Relaxed structures: amorphous SiO2/HfO2 with an oxide layer of 75% Mo and 25% Lu

Each slab has the added oxide between SiO2 below and HfO2 above. Learned potentials melted, quenched and relaxed it. DFT then relaxed only its middle, for up to 12 steps.

A slab (Hf24Lu2Mo6O117Si24), relaxed in r2SCAN:
173
Lattice="10.5 0 0 0 10.5 0 0 0 30" pbc="T T F"
O 7.79 6.24 5.09
O 4.939 6.402 5.142
O 10.41 6.859 5.081
O 6.233 4.165 5.316
O 9.533 4.225 5.421
O 2.525 7.428 5.465
O 0.733 9.463 5.452
O 2.498 0.951 5.631
Si 6.339 5.727 5.646
O 10.414 1.648 5.737
O 7.831 2.153 5.713
Si 9.263 5.832 5.673
Si 0.988 7.881 5.801
O 5.089 1.95 5.875
Si 1.001 0.464 6.079
Si 9.294 2.764 6.146
Si 6.422 2.822 6.183
Si 3.802 6.824 6.258
Si 3.625 1.691 6.542
O 2.949 3.075 7.029
O 4.55 7.909 7.223
O 3.467 5.588 7.291
O 6.349 5.993 7.252
O 9.305 6.053 7.297
O 0.857 7.606 7.403
O 1.061 4.887 7.64
O 0.977 0.293 7.684
O 7.126 8.416 7.727
O 3.947 0.714 7.776
O 9.174 3.035 7.77
O 6.599 3.22 7.77
Si 2.572 4.368 7.903
Si 0.24 6.236 8.033
Si 5.906 7.375 7.958
O 9.079 9.995 8.416
O 6.504 0.295 8.521
Si 7.905 3.385 8.747
Si 7.565 9.588 8.746
Si 4.933 0.307 8.972
Si 0.064 10.391 8.963
O 2.908 4.13 9.44
O 4.392 9.334 9.375
O 7.786 4.82 9.508
O 5.74 7.011 9.507
O 0.274 6.54 9.61
O 0.644 9.177 9.838
O 10.443 1.2 9.903
O 8.152 2.385 10.077
O 4.743 1.175 10.346
O 7.303 9.062 10.264
O 2.62 7.593 10.462
Si 0.964 7.726 10.509
Si 3.755 8.7 10.718
Si 6.398 7.806 10.759
Si 2.597 3.634 10.937
Si 9.362 1.746 10.974
O 2.349 2.021 10.97
Si 7.705 5.229 11.094
Si 3.538 1.041 11.436
O 1.322 4.438 11.472
O 7.41 6.789 11.456
O 3.046 9.953 11.512
O 5.066 8.243 11.587
O 9.156 4.987 11.699
O 3.948 3.761 11.804
O 6.462 4.457 11.787
O 9.001 0.488 11.975
O 0.453 7.578 11.998
O 10.058 2.693 12.124
Si 10.453 4.291 12.36
Si 5.085 4.542 12.637
O 3.892 1.18 13.015
O 4.484 5.923 13.113
O 1.331 0.574 13.519
Mo 10.021 0.398 13.592
O 0.212 4.968 13.779
O 5.501 3.603 13.97
Lu 0.297 7.17 13.975
O 4.617 9.254 14.023
Mo 3.121 10.218 14.024
O 2.179 8.593 14.169
O 9.884 9.292 14.242
O 8.669 7.056 14.618
Lu 3.946 7.245 14.62
O 9.394 1.447 14.755
O 5.937 6.541 15.242
O 2.179 6.029 15.344
O 3.322 0.357 15.625
Mo 7.344 7.477 15.687
O 6.835 9.155 15.698
Mo 5.475 3.326 15.761
O 5.671 1.595 16.108
O 3.971 3.902 16.309
O 6.798 4.228 16.563
Mo 1.292 5.058 16.594
O 10.303 5.836 16.671
O 4.176 8.308 16.707
O 0.948 3.301 16.789
Hf 5.026 10.2 16.823
O 1.254 0.613 17.014
O 7.709 7.008 17.415
O 9.376 1.253 18.083
Mo 0.593 1.681 18.105
O 2.137 5.617 18.162
O 6.593 9.952 18.216
O 4.159 0.341 18.409
O 5.471 6.443 18.422
Hf 3.578 7.343 18.421
Hf 6.95 5.018 18.465
O 2.062 8.557 18.796
O 5.483 3.849 18.997
O 8.594 4.04 19.01
Hf 6.69 8.014 19.088
O 1.484 3.247 19.302
O 8.719 8.877 19.34
Hf 7.986 0.275 19.577
O 4.789 8.479 19.556
O 1.125 0.838 19.672
O 7.647 6.543 20.11
O 6.303 1.427 20.215
Hf 1.655 5.177 20.22
Hf 4.828 10.383 20.219
O 2.906 6.692 20.424
O 0.275 6.693 20.533
O 9.106 1.479 20.657
Hf 5.204 3.066 20.729
Hf 1.755 8.423 20.701
O 3.748 1.579 20.835
Hf 8.779 3.353 20.817
Hf 9.119 7.722 20.903
O 6.858 9.477 20.926
Hf 1.91 2.2 20.961
O 3.165 4.032 21.205
O 6.92 4.013 21.347
O 0.128 4.059 21.319
O 10.464 9.228 21.349
O 3.266 9.586 21.336
O 1.68 2.873 22.951
O 5.178 2.872 22.951
O 8.679 2.873 22.952
O 1.677 8.123 22.952
O 5.179 8.123 22.954
O 8.679 8.123 22.954
O 1.68 0.148 23.147
O 5.182 0.147 23.146
O 1.683 5.398 23.144
O 5.179 5.397 23.147
O 8.679 0.147 23.151
O 8.68 5.396 23.151
Hf 3.43 4.283 23.436
Hf 6.928 4.284 23.436
Hf 10.431 4.284 23.435
Hf 3.43 9.535 23.436
Hf 6.929 9.534 23.441
Hf 10.43 9.533 23.439
Hf 1.681 1.62 24.534
Hf 5.18 1.618 24.534
Hf 8.68 1.619 24.536
Hf 1.681 6.868 24.534
Hf 5.179 6.868 24.537
Hf 8.681 6.868 24.537
O 3.43 2.912 24.907
O 6.926 2.911 24.906
O 10.431 2.91 24.905
O 3.426 8.162 24.906
O 6.929 8.161 24.912
O 10.43 8.158 24.909
O 3.431 0.472 24.961
O 6.929 0.471 24.965
O 10.431 0.471 24.961
O 3.431 5.721 24.963
O 6.928 5.722 24.96
O 10.433 5.719 24.96

A slab (Hf24Lu2Mo6O117Si24), relaxed in r2SCAN:
173
Lattice="10.5 0 0 0 10.5 0 0 0 30" pbc="T T F"
O 7.074 5.351 5.093
O 8.519 3.264 5.163
O 4.987 6.878 5.252
O 9.658 9.838 5.284
O 0.181 1.954 5.432
O 0.359 4.674 5.444
O 5.812 2.971 5.531
O 2.232 6.563 5.522
O 10.15 7.222 5.455
O 7.643 7.976 5.533
O 3.707 4.437 5.567
Si 6.57 6.749 5.743
Si 7.146 3.866 5.761
Si 9.993 3.36 5.855
Si 3.713 6.039 5.915
Si 0.732 6.16 6.024
Si 9.18 8.419 5.96
Si 0.029 0.477 6.083
O 3.584 1.677 6.175
Si 4.358 3.107 6.264
O 1.559 10.446 6.292
Si 2.772 0.63 7.134
O 6.54 6.491 7.331
O 7.267 3.893 7.386
O 9.779 0.637 7.528
O 9.819 3.483 7.466
O 3.912 6.239 7.519
O 9.44 8.628 7.579
O 0.684 6.24 7.654
O 3.672 9.899 7.736
O 4.418 3.445 7.835
Si 8.556 4.02 8.34
Si 5.299 6.483 8.343
O 2.139 1.494 8.362
Si 9.726 9.904 8.604
O 8.817 5.601 8.664
Si 10.36 6.063 9.04
O 5.132 7.971 8.986
Si 3.941 9.068 9.13
Si 4.347 4.09 9.28
O 5.455 5.281 9.422
O 2.913 4.777 9.502
O 0.605 10.119 9.453
O 8.459 9.978 9.605
Si 1.259 1.106 9.655
O 8.294 3.176 9.698
O 2.628 8.281 9.665
O 0.125 2.193 9.907
O 0.123 7.424 9.93
O 0.461 4.888 10.021
O 4.36 10.163 10.234
O 4.459 2.893 10.355
Si 1.522 7.78 10.729
Si 9.317 2.515 10.776
Si 1.922 4.886 10.76
O 2.248 1.206 10.912
Si 8.1 10.263 11.186
Si 3.328 2.325 11.379
O 2.036 6.374 11.426
O 6.543 0.14 11.457
O 8.842 1.173 11.515
Si 4.972 0.022 11.68
O 2.388 3.647 11.752
O 1.349 8.89 11.915
O 9.606 3.538 11.996
O 8.54 9.065 12.119
O 4.271 1.369 12.326
O 4.64 9.281 12.698
O 7.924 5.757 13.013
Mo 8.601 4.146 13.459
Si 1.044 8.83 13.507
Lu 8.487 7.659 13.637
O 7.352 3.075 13.898
O 0.034 7.694 13.86
O 0.509 10.3 14.214
O 4.479 6.775 14.304
Mo 4.295 8.443 14.327
O 6.547 8.536 14.345
O 2.485 8.715 14.273
O 2.353 4.118 14.582
O 9.684 4.297 14.774
O 8.648 9.928 15.242
O 6.211 0.766 15.558
Mo 10.276 0.537 15.736
Mo 6.894 9.672 15.692
O 3.734 2.061 15.799
O 8.681 6.933 15.87
O 4.722 9.138 15.906
O 0.997 1.903 15.979
Mo 2.415 3.22 15.988
O 8.952 1.796 16.17
O 0.839 7.367 16.456
Mo 9.944 6.659 17.058
O 0.067 10.099 17.133
Lu 5.346 1.981 17.232
O 3.113 4.258 17.26
O 7.039 8.965 17.313
O 7.115 3.488 17.413
O 10.348 4.911 17.384
Si 8.197 2.271 17.53
O 7.192 1.073 18.003
O 9.546 7.68 18.61
O 9.215 2.562 18.754
O 4.899 0.539 18.952
O 5.019 3.146 19.024
O 1.656 3.093 19.103
O 5.13 5.666 19.149
O 1.81 8.337 19.123
O 1.712 0.346 19.213
O 5.06 8.516 19.175
Hf 6.734 9.769 19.205
Hf 6.745 4.438 19.347
O 8.576 5.303 19.264
O 1.657 5.605 19.252
Hf 0.002 4.298 19.39
Hf 3.319 4.381 19.427
Hf 0.098 9.505 19.406
O 8.743 10.306 19.458
Hf 3.373 9.558 19.588
O 7.147 8.111 20.416
Hf 8.736 1.548 20.625
O 7.029 2.865 20.581
Hf 8.753 6.885 20.598
Hf 5.213 7.053 20.631
Hf 1.634 1.77 20.663
Hf 5.122 1.795 20.656
Hf 1.697 6.999 20.688
O 3.402 2.925 20.916
O 10.338 2.856 20.911
O 10.413 8.148 20.918
O 6.762 0.384 21.023
O 3.434 8.16 21.049
O 0.004 0.349 21.108
O 3.481 0.39 21.135
O 3.449 5.645 21.094
O 10.43 5.588 21.087
O 6.863 5.655 21.109
O 1.672 1.521 22.769
O 5.177 1.518 22.769
O 8.675 1.521 22.772
O 1.672 6.772 22.771
O 5.177 6.768 22.766
O 8.678 6.769 22.766
O 1.676 4.242 22.966
O 5.175 4.241 22.959
O 8.676 4.241 22.968
O 1.674 9.493 22.968
O 5.176 9.49 22.962
O 8.675 9.492 22.963
Hf 6.926 5.355 23.249
Hf 3.426 0.105 23.251
Hf 6.926 0.107 23.253
Hf 10.424 0.108 23.255
Hf 3.426 5.356 23.25
Hf 10.426 5.357 23.254
Hf 1.675 2.769 24.355
Hf 5.175 2.77 24.352
Hf 8.675 2.77 24.358
Hf 1.674 8.02 24.356
Hf 5.176 8.018 24.352
Hf 8.674 8.019 24.352
O 3.425 1.473 24.724
O 6.926 1.475 24.728
O 10.425 1.475 24.73
O 3.427 6.722 24.724
O 6.926 6.724 24.722
O 10.423 6.725 24.729
O 3.426 3.915 24.777
O 6.922 3.918 24.779
O 10.426 3.918 24.782
O 3.426 9.165 24.779
O 6.924 9.166 24.779
O 10.422 9.167 24.78

A slab (Hf24Lu2Mo6O117Si24), relaxed in r2SCAN:
173
Lattice="10.5 0 0 0 10.5 0 0 0 30" pbc="T T F"
O 1.726 0.815 5.094
O 8.563 4.352 5.147
O 8.873 7.211 5.227
O 9.904 9.843 5.215
O 4.494 1.259 5.293
O 7.326 1.817 5.418
O 9.898 2.016 5.452
O 2.766 3.223 5.475
O 5.592 3.574 5.699
Si 0.227 0.651 5.756
Si 2.967 1.622 5.786
Si 8.563 2.838 5.833
Si 8.208 5.837 5.803
O 6.58 5.995 5.756
Si 5.797 2.002 5.961
O 1.761 5.754 5.98
Si 9.53 8.482 6.043
Si 2.728 4.519 6.429
Si 5.654 4.928 6.564
O 0.451 7.987 6.597
O 4.114 5.325 6.69
Si 1.43 6.865 7.131
O 8.553 8.902 7.256
O 0.432 0.506 7.372
O 2.876 1.287 7.38
O 8.455 3.114 7.447
O 8.64 5.703 7.374
O 5.712 1.647 7.531
O 2.188 3.916 7.844
O 2.737 7.598 7.761
O 6.353 4.644 8.011
Si 7.969 4.474 8.221
Si 1.719 0.686 8.355
O 0.811 6.047 8.383
O 4.279 9.679 8.356
Si 5.373 0.407 8.573
O 6.681 10.021 8.674
Si 8.082 9.222 8.753
Si 3.063 8.714 8.865
O 1.82 9.713 8.985
Si 1.652 4.842 9.073
O 9.251 10.03 9.494
O 1.795 1.624 9.673
O 7.595 7.989 9.748
O 8.46 4.42 9.755
O 2.941 5.32 9.927
O 5.286 6.751 9.94
O 5.054 1.057 10.026
O 9.519 2.042 9.959
O 0.609 4.115 10.021
O 3.093 7.934 10.296
Si 9.665 3.561 10.439
Si 3.805 6.499 10.59
Si 9.444 0.59 10.685
Si 6.282 7.819 10.682
O 5.452 9.186 11.036
Si 1.801 1.144 11.235
Si 4.763 0.138 11.35
O 0.368 0.393 11.471
O 3.148 0.282 11.566
O 8.105 0.746 11.58
O 9.31 8.837 11.989
O 9.715 3.63 12.07
O 6.525 7.092 12.147
O 1.744 2.444 12.209
O 4.072 6.103 12.157
O 5.615 0.706 12.639
Si 7.243 0.537 12.909
O 1.316 5.2 13.096
Mo 0.705 3.654 13.228
O 6.467 4.676 13.361
Mo 5.531 6.073 13.373
O 3.86 8.884 13.488
O 7.391 9.532 13.509
O 0.954 8.794 13.614
Mo 9.537 8.807 13.671
O 7.712 1.538 14.087
O 9.025 7.276 14.17
Si 2.451 8.757 14.239
O 2.363 3.107 14.648
O 10.313 3.508 14.747
Lu 5.579 9.266 14.696
O 4.24 5.087 14.773
O 5.837 7.08 14.844
O 9.335 10.188 15.069
O 2.529 7.471 15.209
O 2.445 10.183 15.154
Si 8.19 0.807 15.498
Mo 3.118 4.19 15.807
O 6.81 0.185 16.133
O 8.845 1.926 16.458
O 1.459 4.852 16.474
O 10.398 7.284 16.482
O 7.641 7.798 16.663
O 4.945 8.963 16.657
O 1.122 1.575 16.761
Mo 2.211 0.141 16.906
Hf 10.26 3.168 16.856
O 3.873 3.237 17.044
Hf 1.883 6.922 16.975
O 8.929 4.993 17.053
O 3.863 0.739 17.292
Mo 8.925 6.806 17.297
Lu 5.559 7.079 17.3
O 1.751 8.961 17.336
O 3.663 5.938 17.416
Hf 5.949 10.222 18.051
O 7.085 6.157 18.633
O 7.802 10.346 18.714
O 9.94 3.334 18.812
O 2.065 0.373 18.885
O 7.246 3.284 18.99
O 1.993 3.444 19.003
O 1.635 6.583 18.992
O 9.442 6.896 19.026
O 5.801 8.453 18.993
Hf 3.403 1.963 19.116
Hf 8.476 4.75 19.358
O 5.269 1.185 19.456
Hf 3.228 5.217 19.478
O 4.399 3.589 19.942
O 4.567 6.412 20.168
O 10.197 8.977 20.359
Hf 6.202 2.845 20.503
Hf 0.667 3.244 20.535
Hf 6.392 7.023 20.453
Hf 8.565 10.321 20.467
O 10.241 1.199 20.552
Hf 0.552 7.004 20.619
Hf 1.245 10.284 20.622
O 10.052 5.026 20.711
O 2.345 1.665 20.994
O 7.255 5.055 20.997
O 7.532 1.462 21.126
O 2.061 5.056 21.084
O 2.052 8.448 21.069
O 7.581 8.578 21.083
O 0.943 3.293 22.701
O 6.192 3.293 22.707
O 0.941 6.795 22.702
O 6.19 6.796 22.707
O 0.94 10.293 22.702
O 6.189 10.294 22.708
O 3.471 3.294 22.901
O 8.72 3.295 22.904
O 3.469 6.794 22.901
O 8.718 6.797 22.905
O 3.468 10.294 22.901
O 8.717 10.295 22.905
Hf 2.357 1.544 23.185
Hf 7.606 1.545 23.193
Hf 2.358 5.042 23.186
Hf 7.608 5.045 23.191
Hf 2.356 8.544 23.186
Hf 7.604 8.546 23.194
Hf 4.943 3.293 24.291
Hf 10.195 3.294 24.289
Hf 4.941 6.793 24.291
Hf 10.194 6.795 24.288
Hf 4.94 10.294 24.292
Hf 10.193 10.294 24.289
O 0.988 1.545 24.657
O 3.796 1.545 24.714
O 6.237 1.544 24.664
O 9.048 1.545 24.717
O 0.989 5.042 24.656
O 3.797 5.044 24.715
O 6.238 5.043 24.661
O 9.049 5.047 24.716
O 0.988 8.545 24.659
O 3.796 8.544 24.713
O 6.236 8.544 24.666
O 9.049 8.546 24.718

A slab (Hf24Lu2Mo6O117Si24), relaxed in r2SCAN:
173
Lattice="10.5 0 0 0 10.5 0 0 0 30" pbc="T T F"
O 9.453 1.031 5.111
O 2.692 1.472 5.124
O 0.976 9.902 5.104
O 3.265 4.152 5.346
O 9.105 8.671 5.31
O 3.424 9.337 5.297
O 4.354 6.725 5.37
O 8.498 3.562 5.493
Si 9.963 10.041 5.623
O 0.69 3.065 5.742
Si 2.359 10.477 5.719
O 5.934 4.643 5.781
O 8.193 6.123 5.837
Si 9.647 2.476 5.906
Si 2.338 2.895 5.874
Si 4.397 5.188 5.984
Si 4.208 8.184 6.117
Si 7.524 4.675 6.221
Si 8.807 7.499 6.443
O 5.645 8.907 6.395
O 9.979 10.101 7.245
O 10.143 7.243 7.306
O 2.252 0.192 7.351
O 2.799 2.696 7.431
O 9.347 2.107 7.47
O 3.351 7.867 7.47
O 7.481 0.161 7.597
O 3.961 5.355 7.553
O 7.769 8.031 7.55
Si 6.704 9.219 7.58
O 7.533 4.379 7.808
Si 9.003 0.622 8.027
Si 2.952 1.328 8.295
Si 3.072 6.487 8.305
O 1.5 6.109 8.438
O 4.458 0.77 8.559
Si 0.348 7.2 8.726
O 5.936 9.196 9.04
Si 7.798 4.201 9.39
O 1.216 8.387 9.454
O 9.305 0.308 9.619
O 2.033 1.615 9.56
O 9.581 6.953 9.671
Si 4.863 10.198 9.703
O 3.407 6.898 9.843
O 7.933 2.625 9.917
O 9.261 4.517 10.109
O 6.68 5.069 10.219
O 3.491 9.503 10.156
Si 2.577 8.219 10.349
O 5.287 0.533 11.015
Si 9.182 3.105 10.976
Si 1.513 1.582 11.072
O 0.23 2.628 11.198
Si 9.699 10.36 11.17
Si 9.473 7.196 11.251
O 0.812 0.166 11.391
O 9.531 8.785 11.483
Si 6.651 5.963 11.589
O 8.078 6.668 11.822
O 5.41 6.928 11.823
O 2.938 1.797 11.896
O 2.232 8.126 11.925
O 0.232 6.421 11.96
Si 4.534 1.463 12.106
O 5.491 2.752 12.249
O 8.877 0.659 12.289
O 8.347 3.297 12.373
Si 1.407 7.082 12.853
Si 6.804 3.377 13.026
O 6.457 4.99 12.955
O 4.6 0.588 13.504
O 2.52 6.224 13.591
Lu 4.609 6.422 13.669
O 1.618 3.719 13.784
O 0.474 7.843 13.994
Lu 8.651 1.293 14.297
O 7.023 2.64 14.405
O 4.244 4.522 14.647
O 2.275 9.739 14.591
O 4.701 8.36 14.665
Mo 3.951 9.96 14.792
Mo 2.604 4.033 15.109
O 10.243 10.374 15.181
O 9.967 2.685 15.424
Mo 0.208 8.742 15.535
O 2.871 2.302 15.766
O 7.538 0.333 15.995
O 1.838 5.198 16.289
O 9.277 8.001 16.269
O 4.235 0.188 16.371
O 8.884 5.158 16.422
O 1.457 8.315 16.729
Mo 9.368 3.503 16.859
O 7.954 2.585 17.345
Mo 3.813 1.975 17.454
O 4.088 3.638 17.611
Mo 7.866 0.484 17.746
O 3.969 6.768 17.698
O 9.527 0.176 17.844
Hf 2.047 6.572 17.866
Hf 8.749 6.686 17.859
O 0.07 3.507 18.173
O 6.859 6.894 18.187
O 5.316 1.365 18.324
O 2.509 1.546 18.547
O 0.155 6.25 18.472
O 7.162 9.572 18.559
O 8.618 5.114 19.245
Hf 5.208 6.625 19.168
O 2.205 5.055 19.343
O 7.62 1.429 19.533
O 9.026 7.928 19.474
O 1.961 8.154 19.468
O 5.41 4.764 19.926
Hf 0.141 4.686 19.959
O 5.242 8.464 19.971
O 0.249 1.366 20.108
Hf 5.546 1.363 20.369
Hf 0.159 8.404 20.525
Hf 7.35 8.645 20.472
O 3.862 0.111 20.578
Hf 2.164 1.394 20.63
O 3.934 2.64 20.665
Hf 7.383 4.681 20.727
Hf 3.379 8.633 20.829
Hf 9.027 1.406 20.947
Hf 3.402 4.592 20.854
O 3.797 6.604 20.921
O 9.216 3.503 20.992
O 9.137 9.81 21.038
O 6.88 6.663 21.142
O 1.503 3.389 21.186
O 0.481 6.53 21.216
O 6.531 2.93 21.315
O 1.473 9.916 21.277
O 6.482 10.293 21.299
O 2.571 1.372 22.859
O 7.821 1.371 22.861
O 2.57 4.865 22.857
O 7.82 4.868 22.862
O 2.569 8.371 22.855
O 7.818 8.369 22.86
O 5.292 1.367 23.049
O 0.042 1.374 23.055
O 0.041 4.87 23.053
O 5.292 4.863 23.054
O 0.041 8.371 23.055
O 5.291 8.365 23.051
Hf 1.16 3.122 23.343
Hf 6.41 3.116 23.342
Hf 1.155 6.62 23.339
Hf 6.406 6.615 23.343
Hf 1.157 10.122 23.341
Hf 6.408 10.117 23.342
Hf 3.824 1.365 24.442
Hf 9.073 1.371 24.446
Hf 3.821 4.863 24.443
Hf 9.072 4.868 24.446
Hf 3.819 8.365 24.44
Hf 9.069 8.368 24.445
O 2.529 3.12 24.818
O 7.778 3.119 24.819
O 2.525 6.62 24.81
O 7.775 6.622 24.817
O 2.526 10.117 24.814
O 7.776 10.119 24.817
O 4.971 3.112 24.868
O 10.221 3.122 24.872
O 4.966 6.614 24.866
O 10.217 6.618 24.868
O 4.968 10.116 24.864
O 10.218 10.121 24.866

A slab (Hf24Lu2Mo6O117Si24), relaxed in r2SCAN:
173
Lattice="10.5 0 0 0 10.5 0 0 0 30" pbc="T T F"
O 9.097 1.572 5.041
O 8.231 4.339 5.129
O 7.171 6.848 5.131
O 8.261 9.441 5.186
O 0.413 10.182 5.43
Si 9.341 0.075 5.692
Si 8.939 3.014 5.832
O 5.529 4.785 5.801
Si 7.1 5.345 5.811
Si 7.196 8.347 5.818
O 5.653 8.899 5.836
O 3.192 10.084 5.782
O 5.599 0.946 6.015
O 10.487 3.394 6.343
O 2.897 3.779 6.254
Si 4.717 10.113 6.402
Si 1.708 10.411 6.413
O 1.726 1.472 6.852
O 7.702 2.66 6.856
Si 1.526 3.075 6.917
Si 4.393 4.19 6.859
Si 6.295 1.896 7.153
O 9.164 0.213 7.309
O 7.702 8.119 7.348
O 7.541 5.536 7.371
O 5.116 2.912 7.555
O 1.435 9.415 7.67
O 4.487 10.1 8.011
O 4.138 5.215 8.092
O 6.744 0.899 8.345
Si 7.386 6.855 8.314
O 1.603 3.578 8.451
Si 8.28 0.438 8.63
O 5.848 6.997 8.813
Si 1.521 9.114 9.251
O 8.972 1.707 9.416
Si 4.68 5.99 9.403
O 7.304 3.911 9.544
O 8.48 6.776 9.515
O 1.057 7.619 9.639
Si 4.312 10.088 9.608
O 8.392 9.773 9.723
O 2.992 9.219 9.88
O 3.906 1.069 10.033
Si 1.556 3.663 10.045
O 0.533 10.171 9.985
O 3.401 6.612 10.18
O 1.131 5.17 10.297
O 5.547 9.547 10.499
O 3.045 3.388 10.611
O 5.377 5.14 10.59
Si 1.834 6.566 10.618
O 0.446 2.708 10.726
Si 9.651 9.93 10.771
Si 9.46 2.156 10.889
Mo 6.724 3.88 11.118
Si 8.692 7.213 11.064
Si 3.893 2.148 11.21
O 5.511 2.56 11.273
O 9.614 8.496 11.426
O 7.17 7.613 11.507
O 8.39 3.064 11.695
O 9.497 0.729 11.781
Si 6.268 8.985 11.834
O 9.427 6.096 11.968
O 1.519 6.753 12.211
O 3.382 1.704 12.643
O 6.755 5.082 12.65
O 5.157 8.121 12.717
O 7.108 9.985 12.716
O 1.589 3.651 12.941
Si 0.132 6.482 13.067
Mo 6.063 6.637 13.42
O 10.264 7.87 13.823
O 6.746 2.139 13.864
O 4.485 3.654 13.904
Mo 2.688 3.034 14.034
Lu 8.163 0.664 14.128
O 7.46 7.313 14.242
O 0.026 5.41 14.293
O 4.924 6.216 14.568
Si 5.753 3.033 14.699
O 2.031 1.517 14.959
O 2.28 4.178 15.375
O 6.546 4.249 15.442
Hf 9.197 7.608 15.425
O 9.9 1.309 15.491
O 8.726 9.441 15.795
O 5.064 2.13 15.951
Si 0.896 1.426 16.114
Hf 0.429 4.771 16.219
O 7.534 1.149 16.287
O 7.863 6.484 16.54
O 9.022 4.191 16.603
O 0.125 6.808 16.596
O 0.96 2.794 17.009
Mo 7.317 4.843 17.018
O 0.85 0.136 17.117
Hf 9.165 0.207 17.3
Mo 6.08 1.509 17.356
O 5.717 10.213 17.454
O 5.764 5.628 17.701
O 6.771 3.125 17.875
O 0.723 4.967 18.292
O 9.906 9.062 18.602
Lu 0.652 7.077 18.656
O 7.74 0.74 18.791
O 10.144 1.466 18.918
O 7.932 5.287 18.904
O 2.076 8.609 19.05
O 2.321 1.437 19.14
O 5.197 1.429 19.132
Hf 1.097 3.159 19.127
O 3.063 4.362 19.068
O 7.445 8.402 19.111
Hf 6.362 6.694 19.293
Hf 0.985 10.343 19.347
O 4.922 8.179 19.386
Hf 6.062 9.954 19.479
O 10.047 3.398 20.41
O 9.917 6.8 20.371
Hf 8.74 1.526 20.512
O 4.977 5.865 20.517
Hf 3.705 1.462 20.606
Hf 3.344 8.437 20.595
Hf 8.865 8.557 20.56
Mo 3.641 4.721 20.676
Hf 8.803 4.941 20.655
O 10 10.269 20.831
O 4.623 10.161 20.885
O 4.66 3.289 21.022
O 2.465 6.552 20.982
O 2.132 3.207 21.059
O 7.619 3.177 21.053
O 7.442 6.67 21.09
O 2.178 10.187 21.062
O 7.425 10.209 21.069
O 3.362 1.423 22.708
O 8.614 1.431 22.715
O 3.365 4.927 22.709
O 8.615 4.921 22.714
O 3.364 8.425 22.713
O 8.614 8.425 22.713
O 0.835 1.425 22.903
O 6.087 1.426 22.904
O 0.837 4.926 22.905
O 6.087 4.924 22.907
O 0.835 8.426 22.907
O 6.088 8.425 22.908
Hf 1.951 3.176 23.19
Hf 7.204 3.175 23.2
Hf 1.952 6.676 23.195
Hf 7.201 6.674 23.197
Hf 1.952 10.175 23.194
Hf 7.201 10.177 23.195
Hf 4.615 1.424 24.293
Hf 9.867 1.425 24.298
Hf 4.615 4.923 24.296
Hf 9.867 4.924 24.299
Hf 4.616 8.424 24.297
Hf 9.866 8.425 24.297
O 0.515 3.174 24.718
O 3.321 3.176 24.663
O 5.762 3.173 24.722
O 8.572 3.178 24.677
O 0.513 6.675 24.721
O 3.321 6.675 24.67
O 5.763 6.673 24.721
O 8.572 6.676 24.67
O 0.513 10.175 24.721
O 3.321 10.179 24.668
O 5.762 10.175 24.719
O 8.572 10.179 24.668
